Relaxed point defects in PbTh2O5 (P4/nmm)

Each is one defect in a periodic cell, named by the atoms that it adds and removes. Nearby atoms may have rearranged, and its site needn't be the most stable one. Unless it was free, the lattice is the bulk crystal's, which may come from another functional.

N in place of one O atom (NO79Pb16Th32, charge +1), loosely relaxed in r2SCAN+rVV10:
128
Lattice="7.9311 7.9311 0 -7.9311 7.9311 0 0 0 16.1258" pbc="T T T"
O -1.969 1.989 0.003
O 3.976 7.943 0
O -1.981 9.923 0.01
O -3.957 11.902 0
O 1.99 1.99 0.052
Th 0 1.982 1.385
Th -3.946 5.945 1.35
Th 0.002 5.967 1.358
Th 3.989 5.963 1.373
Th -3.945 9.922 1.387
Th 0.013 9.922 1.375
Th 3.975 9.919 1.378
Th -0.006 13.873 1.361
O -3.944 7.914 2.746
O 1.993 13.842 2.746
O -1.956 1.982 2.792
O -3.935 3.967 2.782
O 0.007 3.99 2.774
O 3.974 3.997 2.785
O -1.966 5.962 2.776
O 1.992 5.953 2.783
O 0.017 7.943 2.781
O 3.995 7.942 2.804
O -1.982 9.923 2.81
O 1.997 9.921 2.778
O -0.014 11.894 2.779
O -1.97 13.887 2.796
O 0.008 15.844 2.765
O -5.933 9.926 2.922
Th 1.977 4.04 4.106
Th -5.917 7.839 4.08
Th -1.989 3.98 4.157
Th -1.944 7.938 4.156
Th 2.003 7.952 4.169
Th 5.965 7.954 4.179
Th -1.959 11.906 4.174
Th 1.99 11.893 4.165
O -5.898 5.95 5.529
O 2.005 5.948 5.535
O -3.943 8.036 5.51
O 2 9.92 5.55
O 5.839 9.968 5.54
O 0.024 11.918 5.544
O 0.083 3.868 5.58
O -3.97 4 5.57
O 5.938 5.938 5.576
O -1.954 5.951 5.554
O 0.029 7.936 5.571
O 3.975 7.928 5.589
O -1.908 9.931 5.611
O -4.096 11.701 5.566
N 0.075 0.161 5.696
O -6.598 8.874 6.058
Pb -3.963 5.973 6.741
Pb 3.964 5.945 6.76
Pb 0.023 5.959 6.755
Pb -3.773 9.856 6.815
Pb 3.914 9.935 6.776
Pb 0.06 9.95 6.774
Pb 0.057 13.933 6.791
Pb -0.364 2.133 6.981
Pb -2.018 4.011 9.389
Pb 1.981 3.967 9.357
Pb -5.955 7.945 9.351
Pb -1.974 7.939 9.373
Pb 1.986 7.934 9.359
Pb 5.933 7.925 9.372
Pb -1.974 11.908 9.361
Pb 1.979 11.916 9.36
O -1.994 1.998 10.541
O -0.014 3.98 10.544
O 3.965 3.969 10.548
O -3.961 7.946 10.549
O 0.008 7.936 10.549
O 1.984 9.917 10.545
O 0 11.902 10.546
O 1.975 1.995 10.565
O -3.977 3.983 10.573
O 1.983 5.947 10.552
O -5.953 5.959 10.558
O -1.986 5.978 10.57
O 3.958 7.932 10.561
O 7.912 7.942 10.553
O -1.98 9.919 10.554
O -1.987 13.874 10.554
Th -0.003 1.995 11.935
Th 3.965 5.949 11.945
Th -3.974 5.967 11.948
Th 0.004 5.956 11.946
Th -3.968 9.924 11.939
Th 0.004 9.922 11.937
Th 3.963 9.922 11.939
Th 0.001 13.889 11.939
O 0.001 0.012 13.33
O -1.982 1.991 13.331
O -3.964 3.975 13.335
O 0.004 3.973 13.333
O 3.966 3.971 13.335
O -5.951 5.962 13.334
O -1.982 5.959 13.334
O 1.985 5.954 13.337
O 5.95 5.956 13.333
O -3.967 7.945 13.332
O 0.004 7.94 13.33
O 3.967 7.939 13.334
O -1.981 9.922 13.334
O 1.985 9.922 13.329
O 0.002 11.903 13.326
O 1.981 1.992 13.354
Th -1.976 3.972 14.713
Th 1.989 3.975 14.727
Th -5.946 7.938 14.726
Th -1.982 7.944 14.715
Th 1.99 7.94 14.717
Th 5.953 7.938 14.714
Th -1.981 11.901 14.713
Th 1.985 11.905 14.714
O 0.002 0.009 16.117
O -3.955 3.964 16.116
O 0.007 3.97 16.122
O -5.942 5.952 16.11
O -1.973 5.955 16.113
O 1.992 5.96 16.124
O 5.952 5.953 16.118
O -3.958 7.944 16.113
O 0.003 7.943 16.115
O 1.99 9.921 16.12
O 0.002 11.898 16.114

N in place of one O atom (NO79Pb16Th32, charge +3), loosely relaxed in r2SCAN+rVV10:
128
Lattice="7.9311 7.9311 0 -7.9311 7.9311 0 0 0 16.1258" pbc="T T T"
O -1.974 1.975 0.007
O 1.978 1.977 0.035
O -0.002 3.945 0.012
O -1.985 9.912 0.001
O -0.007 11.892 0.004
O -0.004 15.857 0.058
Th -3.935 5.907 1.319
Th 3.967 5.931 1.34
Th 3.961 9.91 1.349
Th 0 1.98 1.387
Th -0.003 5.939 1.352
Th -3.947 9.915 1.357
Th 0.002 9.902 1.361
Th -0.009 13.847 1.358
O -3.913 7.884 2.735
O 2.021 13.822 2.73
O 0.016 3.949 2.811
O 3.968 3.97 2.788
O -1.962 5.91 2.786
O 1.985 5.918 2.789
O 5.93 5.933 2.777
O 0.005 7.915 2.777
O 3.972 7.917 2.78
O -1.98 9.913 2.81
O 1.984 9.903 2.783
O 5.949 9.891 2.801
O -0.004 11.891 2.81
O 3.988 11.869 2.788
O -5.917 9.891 2.871
O 0.012 15.818 2.94
Th -5.822 7.801 4.01
Th 1.993 4.02 4.122
Th 5.865 7.91 4.1
Th 2 11.849 4.15
Th -1.981 3.959 4.156
Th -1.94 7.898 4.151
Th 1.98 7.914 4.157
Th -1.966 11.876 4.15
O 3.969 7.896 5.545
O -3.971 7.983 5.532
O 1.884 13.91 5.52
O 0.04 3.913 5.622
O -1.979 5.929 5.565
O 2.009 5.918 5.553
O 0.026 7.898 5.552
O 6.015 9.81 5.62
O -1.901 9.883 5.597
O 2.001 9.88 5.554
O -3.998 11.758 5.564
O 0.021 11.812 5.604
O 3.973 11.877 5.568
O -1.824 13.949 5.557
O -6.149 9.631 5.687
N 0.811 0.928 5.98
Pb -3.966 5.946 6.74
Pb 3.978 5.93 6.745
Pb 0.018 5.972 6.775
Pb 0.068 9.835 6.806
Pb -3.711 9.868 6.822
Pb 3.912 9.875 6.77
Pb 0.037 13.638 6.825
Pb -0.471 2.426 7.196
Pb 1.965 3.986 9.367
Pb -2.098 4.069 9.427
Pb -2.001 7.947 9.374
Pb 1.978 7.926 9.364
Pb 5.919 7.941 9.369
Pb -5.989 7.968 9.359
Pb -1.993 11.899 9.374
Pb 1.959 11.902 9.371
O -2.027 2.025 10.533
O 1.947 2.01 10.55
O -0.053 4.002 10.529
O 3.961 3.97 10.538
O 5.938 5.948 10.533
O -5.986 5.99 10.517
O -0.011 7.934 10.529
O -4.015 7.958 10.527
O 7.897 7.958 10.547
O -1.998 9.916 10.547
O 1.97 9.912 10.535
O -0.011 11.903 10.544
O -2.026 6.015 10.592
O 1.972 5.951 10.555
O 3.958 7.932 10.554
O 3.889 11.93 10.596
Th -0.031 2.005 11.926
Th -0.012 5.96 11.941
Th 3.953 5.951 11.938
Th -3.989 9.925 11.935
Th -0.01 9.915 11.929
Th 3.944 9.916 11.942
Th -0.02 13.894 11.933
Th -4.006 5.979 11.959
O 1.962 1.989 13.338
O -0.013 3.971 13.33
O 3.953 3.967 13.329
O 1.972 5.948 13.334
O -2.001 5.953 13.337
O 5.938 5.951 13.325
O -3.988 7.945 13.329
O -0.009 7.935 13.323
O 3.957 7.932 13.335
O 7.914 7.942 13.344
O -1.995 9.915 13.326
O 1.968 9.913 13.325
O 5.933 9.916 13.33
O -0.011 11.9 13.325
O 3.95 11.905 13.34
O 1.958 13.891 13.325
Th -1.987 3.959 14.701
Th 1.971 3.961 14.711
Th -5.963 7.936 14.723
Th -1.989 7.933 14.703
Th 1.975 7.929 14.708
Th 5.941 7.932 14.714
Th -1.987 11.893 14.699
Th 1.969 11.894 14.703
O -1.974 5.937 16.112
O 1.977 5.94 16.121
O -3.967 7.927 16.109
O -0.006 7.926 16.119
O 3.962 7.925 16.12
O 1.976 9.911 16.119
O -3.968 11.887 16.117
O 3.965 11.879 16.112
O -1.982 13.872 16.115
O 1.976 13.871 16.107

N in place of one O atom (NO79Pb16Th32, atomic moments summing to 0.7 μB), loosely relaxed in r2SCAN+rVV10:
128
Lattice="7.9311 7.9311 0 -7.9311 7.9311 0 0 0 16.1258" pbc="T T T"
O 0.001 0 0.022
O -1.981 1.981 0
O 0.002 3.959 0.003
O -5.948 5.949 0
O 0.001 7.93 0.001
O -5.947 9.912 0
O 0.001 11.902 0.004
O -1.98 13.88 0
Th 0.002 1.977 1.406
Th -3.961 5.947 1.386
Th 0.002 5.943 1.393
Th 3.963 5.948 1.389
Th -3.96 9.914 1.386
Th 0.003 9.917 1.393
Th 3.962 9.913 1.388
Th 0.002 13.886 1.406
O -3.964 3.964 2.785
O 0.001 3.96 2.792
O -5.938 5.949 2.785
O -1.98 5.946 2.786
O 1.982 5.946 2.786
O 5.941 5.95 2.785
O -3.944 7.931 2.783
O 0.001 7.93 2.791
O 3.948 7.931 2.786
O -5.938 9.912 2.784
O -1.978 9.914 2.785
O 1.981 9.915 2.786
O 5.941 9.912 2.785
O -3.964 11.895 2.785
O 0.001 11.903 2.792
O -7.93 7.931 2.852
Th -1.99 3.961 4.176
Th 1.992 3.96 4.177
Th -5.891 7.931 4.178
Th -1.969 7.931 4.182
Th 1.972 7.931 4.181
Th 5.891 7.931 4.177
Th -1.99 11.899 4.176
Th 1.991 11.9 4.177
O 0.001 3.942 5.571
O -3.966 3.966 5.569
O 3.966 3.966 5.569
O -5.9 5.938 5.564
O -1.967 5.938 5.566
O 1.97 5.939 5.566
O 5.901 5.936 5.563
O -3.934 7.93 5.577
O 0.002 7.931 5.58
O 3.937 7.93 5.579
N 7.93 7.93 5.6
O -5.899 9.923 5.564
O -1.968 9.923 5.566
O 1.971 9.922 5.566
O 5.9 9.925 5.563
O 0.001 11.921 5.572
Pb -0.001 1.979 6.721
Pb -0.001 13.883 6.724
Pb -3.952 5.941 6.767
Pb 0.001 5.941 6.768
Pb 3.953 5.94 6.769
Pb -3.953 9.92 6.766
Pb 0.001 9.92 6.765
Pb 3.953 9.921 6.769
Pb -1.978 3.961 9.361
Pb 1.982 3.961 9.361
Pb -5.946 7.93 9.361
Pb -1.98 7.93 9.362
Pb 1.983 7.93 9.362
Pb 5.948 7.93 9.361
Pb -1.978 11.9 9.362
Pb 1.982 11.9 9.361
O -1.981 1.98 10.558
O -3.964 3.964 10.553
O 0.002 3.962 10.557
O -5.946 5.949 10.559
O -1.98 5.946 10.554
O 1.984 5.946 10.555
O 5.95 5.949 10.559
O -7.93 7.93 10.557
O -3.962 7.93 10.555
O 0.002 7.931 10.558
O 3.964 7.931 10.555
O -5.946 9.912 10.558
O -1.98 9.914 10.555
O 1.984 9.914 10.555
O -3.964 11.896 10.554
O 0.002 11.898 10.557
Th 0.002 1.98 11.946
Th -3.961 5.947 11.943
Th 0.002 5.946 11.943
Th 3.967 5.947 11.943
Th -3.962 9.913 11.944
Th 0.002 9.914 11.943
Th 3.968 9.914 11.944
Th 0.002 13.879 11.945
O -1.98 1.98 13.336
O -3.963 3.965 13.334
O 0.003 3.963 13.337
O -5.946 5.949 13.336
O -1.979 5.947 13.335
O 1.984 5.947 13.335
O -7.928 7.929 13.344
O -3.963 7.93 13.335
O 0.003 7.93 13.336
O 3.968 7.93 13.336
O -5.946 9.912 13.336
O -1.979 9.913 13.335
O 1.984 9.913 13.334
O -3.963 11.896 13.334
O 0.003 11.898 13.338
O -1.98 13.88 13.336
Th -1.981 3.962 14.73
Th 1.985 3.962 14.731
Th -5.945 7.931 14.736
Th -1.98 7.93 14.729
Th 1.984 7.931 14.73
Th 5.95 7.931 14.735
Th -1.981 11.898 14.73
Th 1.985 11.898 14.731
O -3.964 3.964 16.124
O 3.968 3.967 16.124
O -1.978 5.945 16.122
O 1.982 5.946 16.123
O -3.961 7.93 16.124
O 3.966 7.93 16.123
O -1.978 9.915 16.122
O 1.982 9.915 16.122

N in place of one O atom (NO79Pb16Th32, charge +2, atomic moments summing to 0.7 μB), loosely relaxed in r2SCAN+rVV10:
128
Lattice="7.9311 7.9311 0 -7.9311 7.9311 0 0 0 16.1258" pbc="T T T"
O 1.979 1.978 0.009
O -0.003 3.945 0.011
O 3.958 7.922 -0.002
O 5.951 9.905 0.003
O -0.007 11.892 0.009
O -0.004 15.856 0.053
Th -3.943 5.917 1.334
Th 0.002 1.977 1.386
Th -0.002 5.936 1.364
Th 3.962 5.928 1.357
Th -3.95 9.915 1.357
Th 0.001 9.9 1.369
Th 3.957 9.91 1.357
Th -0.007 13.857 1.373
O -3.908 7.901 2.737
O 2.017 13.838 2.74
O 0.008 3.947 2.808
O -1.969 5.913 2.787
O 1.983 5.918 2.792
O 5.924 5.936 2.784
O 0.004 7.914 2.779
O 3.972 7.921 2.784
O -5.924 9.897 2.8
O -1.975 9.921 2.802
O 1.98 9.902 2.782
O 5.944 9.899 2.79
O -3.965 11.891 2.791
O -0.005 11.896 2.811
O 3.975 11.873 2.786
O 0 15.823 2.921
Th -5.829 7.848 4.039
Th 1.981 3.985 4.144
Th 5.87 7.927 4.106
Th -1.994 3.962 4.163
Th -1.946 7.905 4.16
Th 1.975 7.908 4.165
Th -1.972 11.879 4.163
Th 1.99 11.861 4.156
O -3.951 7.941 5.531
O 3.957 7.888 5.546
O 1.869 13.914 5.519
O 0.008 3.935 5.602
O -1.982 5.928 5.569
O 1.993 5.911 5.563
O 0.019 7.897 5.557
O -6.034 9.776 5.609
O 5.935 9.842 5.598
O -1.931 9.885 5.582
O 1.986 9.884 5.552
O -3.971 11.813 5.564
O 0.009 11.824 5.615
O 3.947 11.898 5.565
O -1.804 13.981 5.562
N 0.862 1 5.877
Pb 3.974 5.933 6.747
Pb -3.974 5.951 6.745
Pb 0.006 5.959 6.778
Pb 0.036 9.841 6.797
Pb -3.799 9.864 6.806
Pb 3.903 9.888 6.77
Pb 0.048 13.668 6.828
Pb -0.418 2.348 7.106
Pb -2.07 4.04 9.407
Pb 1.964 3.972 9.366
Pb -5.976 7.948 9.356
Pb -1.998 7.934 9.375
Pb 1.977 7.922 9.366
Pb 5.927 7.937 9.371
Pb -1.992 11.895 9.372
Pb 1.966 11.899 9.377
O -0.041 3.988 10.536
O 3.964 3.965 10.542
O 5.938 5.943 10.543
O -3.995 7.946 10.546
O -0.007 7.929 10.541
O -1.993 9.912 10.546
O 1.971 9.907 10.542
O 5.911 9.943 10.539
O 1.954 13.898 10.545
O 1.956 2.003 10.555
O 1.974 5.944 10.557
O -2.014 5.996 10.596
O 3.957 7.928 10.557
O 7.9 7.946 10.559
O -0.011 11.897 10.552
O 3.902 11.915 10.595
Th -0.024 1.994 11.927
Th 3.955 5.945 11.937
Th -0.011 5.952 11.94
Th -3.985 9.916 11.933
Th -0.01 9.911 11.932
Th 3.948 9.912 11.943
Th -0.014 13.887 11.935
Th -3.997 5.967 11.955
O 1.966 1.983 13.334
O -0.01 3.965 13.333
O 3.955 3.963 13.331
O -1.996 5.948 13.344
O 1.974 5.945 13.336
O 5.938 5.948 13.332
O -3.983 7.938 13.336
O -0.008 7.93 13.328
O 3.957 7.927 13.339
O -1.993 9.911 13.328
O 1.97 9.909 13.33
O 5.935 9.91 13.332
O -0.009 11.896 13.332
O 3.953 11.898 13.345
O 1.964 13.884 13.335
O 7.917 7.935 13.351
Th -1.987 3.956 14.707
Th 1.973 3.956 14.711
Th -5.96 7.933 14.724
Th -1.987 7.929 14.71
Th 1.974 7.926 14.715
Th 5.941 7.929 14.72
Th -1.985 11.892 14.705
Th 1.97 11.893 14.71
O -1.975 5.935 16.117
O 1.976 5.937 16.122
O -3.967 7.924 16.111
O -0.005 7.924 16.123
O -1.982 9.911 16.124
O 1.976 9.91 16.12
O -3.967 11.889 16.118
O 3.964 11.881 16.116
O -1.983 13.871 16.122
O 1.975 13.87 16.113

N in place of one O atom (NO79Pb16Th32, charge -1), loosely relaxed in r2SCAN+rVV10:
128
Lattice="7.9311 7.9311 0 -7.9311 7.9311 0 0 0 16.1258" pbc="T T T"
O -3.965 3.964 -0.001
O -1.982 5.947 -0.002
O 1.984 5.948 -0.001
O -1.984 9.912 -0.002
O 1.985 9.911 -0.001
O -3.965 11.896 -0.001
Th 0.001 1.977 1.402
Th -3.968 5.95 1.406
Th 0.001 5.943 1.402
Th 3.97 5.95 1.406
Th -3.968 9.91 1.406
Th 0 9.915 1.402
Th 3.97 9.909 1.406
Th 0.001 13.883 1.402
O -1.977 1.983 2.785
O 1.979 1.984 2.786
O -3.964 3.963 2.785
O 0 3.965 2.773
O -1.981 5.949 2.786
O 1.982 5.948 2.787
O -7.93 7.929 2.752
O -3.954 7.93 2.785
O 0.002 7.929 2.791
O 3.954 7.93 2.784
O -1.98 9.91 2.787
O 1.982 9.911 2.787
O -3.965 11.895 2.785
O 0.001 11.895 2.773
O -1.979 13.876 2.785
O 1.98 13.875 2.785
Th -1.981 3.955 4.186
Th 1.982 3.954 4.187
Th -5.973 7.93 4.22
Th -1.987 7.929 4.186
Th 1.989 7.929 4.186
Th 5.974 7.929 4.22
Th -1.981 11.905 4.186
Th 1.983 11.905 4.187
O 0 3.954 5.54
O 0.002 11.905 5.54
N 0 -0.001 5.587
O -3.965 3.965 5.573
O 3.966 3.965 5.572
O -5.893 5.917 5.572
O -1.98 5.944 5.568
O 1.981 5.944 5.568
O 5.895 5.915 5.573
O -3.951 7.93 5.587
O 0.001 7.929 5.575
O 3.954 7.929 5.587
O -5.894 9.943 5.574
O -1.98 9.916 5.568
O 1.983 9.915 5.568
O 5.893 9.943 5.571
Pb 0.002 1.889 6.76
Pb -3.961 5.941 6.768
Pb 0.001 5.92 6.752
Pb 3.963 5.942 6.768
Pb -3.962 9.918 6.767
Pb 0.001 9.938 6.751
Pb 3.963 9.918 6.768
Pb 0 13.971 6.759
Pb -1.978 3.959 9.35
Pb 1.98 3.96 9.349
Pb -1.978 11.9 9.349
Pb 1.98 11.9 9.349
Pb -5.948 7.93 9.354
Pb -1.98 7.93 9.357
Pb 1.982 7.93 9.356
Pb 5.949 7.93 9.353
O -3.965 3.964 10.559
O 0.001 3.965 10.555
O -5.947 5.948 10.557
O -1.98 5.949 10.558
O 1.982 5.949 10.557
O 5.948 5.948 10.557
O -7.931 7.93 10.55
O -3.964 7.93 10.553
O 0.001 7.93 10.558
O 3.965 7.93 10.554
O -5.946 9.911 10.556
O -1.98 9.911 10.558
O 1.982 9.911 10.557
O 5.948 9.911 10.557
O -3.965 11.896 10.559
O 0.001 11.894 10.555
Th 0.002 1.981 11.941
Th -3.963 5.946 11.942
Th 0.001 5.947 11.944
Th 3.964 5.945 11.942
Th -3.963 9.913 11.941
Th 0.001 9.912 11.943
Th 3.964 9.914 11.942
Th 0.001 13.879 11.941
O -1.981 1.982 13.333
O -3.964 3.964 13.335
O 0.001 3.963 13.333
O -1.981 5.946 13.336
O 1.983 5.946 13.336
O -7.93 7.929 13.327
O -3.963 7.93 13.333
O 0.001 7.929 13.337
O 3.965 7.93 13.333
O -5.948 9.913 13.333
O -1.981 9.913 13.336
O 1.983 9.913 13.336
O -3.965 11.895 13.335
O 0.001 11.896 13.332
O -1.982 13.877 13.333
O 1.984 13.877 13.333
Th -1.983 3.963 14.738
Th 1.986 3.964 14.737
Th -5.947 7.929 14.732
Th -1.984 7.93 14.736
Th 1.985 7.929 14.736
Th 5.948 7.929 14.732
Th -1.984 11.896 14.737
Th 1.985 11.896 14.737
O 0.001 -0.001 16.106
O 0.001 3.966 16.117
O -5.947 5.948 16.122
O 5.948 5.948 16.121
O -3.966 7.929 16.122
O 0.001 7.93 16.124
O 3.967 7.93 16.122
O -5.946 9.911 16.121
O 5.948 9.911 16.121
O 0.001 11.892 16.116
